Relaxed structures: Hf3GeN

Biaxial strain was applied to Hf3GeN in the (100) plane. Positive strain is tensile. Indices refer to the conventional cell of the ordered crystal (Cmcm). The atoms and the rest of the lattice relaxed, so that the only stress is the imposed one.

Hf3GeN (Cmcm), relaxed in PBEsol (VASP):
{"group": "Cmcm", "cell": {"a": 3.387, "b": 10.983, "c": 8.477}, "sites": [["Ge", "4c", 0, 0.2541, 0.25], ["Hf", "4c", 0, 0.0548, 0.75], ["Hf", "8f", 0, 0.3698, 0.5529], ["N", "4a", 0, 0, 0]]}

Hf3GeN (Cmcm), -1.6% biaxial strain in the (100) plane, relaxed in r2SCAN (VASP):
{"group": "Cmcm", "cell": {"a": 3.475, "b": 10.852, "c": 8.354}, "sites": [["Ge", "4c", 0, 0.2526, 0.25], ["Hf", "4c", 0, 0.0582, 0.75], ["Hf", "8f", 0, 0.3692, 0.5533], ["N", "4a", 0, 0, 0]]}

Hf3GeN (Cmcm), -1.6% biaxial strain in the (100) plane, relaxed in PBEsol (VASP):
{"group": "Cmcm", "cell": {"a": 3.445, "b": 10.807, "c": 8.341}, "sites": [["Ge", "4c", 0, 0.252, 0.25], ["Hf", "4c", 0, 0.0574, 0.75], ["Hf", "8f", 0, 0.37, 0.5528], ["N", "4a", 0, 0, 0]]}

Hf3GeN (Cmcm), -0.8% biaxial strain in the (100) plane, relaxed in r2SCAN (VASP):
{"group": "Cmcm", "cell": {"a": 3.448, "b": 10.94, "c": 8.422}, "sites": [["Ge", "4c", 0, 0.2535, 0.25], ["Hf", "4c", 0, 0.0571, 0.75], ["Hf", "8f", 0, 0.3691, 0.5534], ["N", "4a", 0, 0, 0]]}

Hf3GeN (Cmcm), -0.8% biaxial strain in the (100) plane, relaxed in PBEsol (VASP):
{"group": "Cmcm", "cell": {"a": 3.417, "b": 10.895, "c": 8.409}, "sites": [["Ge", "4c", 0, 0.2531, 0.25], ["Hf", "4c", 0, 0.0561, 0.75], ["Hf", "8f", 0, 0.3699, 0.553], ["N", "4a", 0, 0, 0]]}

Hf3GeN (Cmcm), +0.8% biaxial strain in the (100) plane, relaxed in r2SCAN (VASP):
{"group": "Cmcm", "cell": {"a": 3.395, "b": 11.117, "c": 8.558}, "sites": [["Ge", "4c", 0, 0.2552, 0.25], ["Hf", "4c", 0, 0.0549, 0.75], ["Hf", "8f", 0, 0.3692, 0.5533], ["N", "4a", 0, 0, 0]]}

Hf3GeN (Cmcm), +0.8% biaxial strain in the (100) plane, relaxed in PBEsol (VASP):
{"group": "Cmcm", "cell": {"a": 3.36, "b": 11.071, "c": 8.545}, "sites": [["Ge", "4c", 0, 0.255, 0.25], ["Hf", "4c", 0, 0.0536, 0.75], ["Hf", "8f", 0, 0.3698, 0.5528], ["N", "4a", 0, 0, 0]]}

Hf3GeN (Cmcm), +1.6% biaxial strain in the (100) plane, relaxed in r2SCAN (VASP):
{"group": "Cmcm", "cell": {"a": 3.368, "b": 11.205, "c": 8.626}, "sites": [["Ge", "4c", 0, 0.2559, 0.25], ["Hf", "4c", 0, 0.0539, 0.75], ["Hf", "8f", 0, 0.3692, 0.5531], ["N", "4a", 0, 0, 0]]}

Hf3GeN (Cmcm), +1.6% biaxial strain in the (100) plane, relaxed in PBEsol (VASP):
{"group": "Cmcm", "cell": {"a": 3.333, "b": 11.159, "c": 8.612}, "sites": [["Ge", "4c", 0, 0.2556, 0.25], ["Hf", "4c", 0, 0.0525, 0.75], ["Hf", "8f", 0, 0.3699, 0.5525], ["N", "4a", 0, 0, 0]]}

Hf3GeN (Cmcm), +1.6% biaxial strain in the (100) plane, other dimensions held, relaxed in r2SCAN (VASP):
{"group": "Cmcm", "cell": {"a": 3.422, "b": 11.205, "c": 8.626}, "sites": [["Ge", "4c", 0, 0.2554, 0.25], ["Hf", "4c", 0, 0.0549, 0.75], ["Hf", "8f", 0, 0.3696, 0.5535], ["N", "4a", 0, 0, 0]]}

Hf3GeN (Cmcm), +1.6% biaxial strain in the (100) plane, other dimensions held, relaxed in PBEsol (VASP):
{"group": "Cmcm", "cell": {"a": 3.387, "b": 11.159, "c": 8.612}, "sites": [["Ge", "4c", 0, 0.2551, 0.25], ["Hf", "4c", 0, 0.0536, 0.75], ["Hf", "8f", 0, 0.3703, 0.5529], ["N", "4a", 0, 0, 0]]}
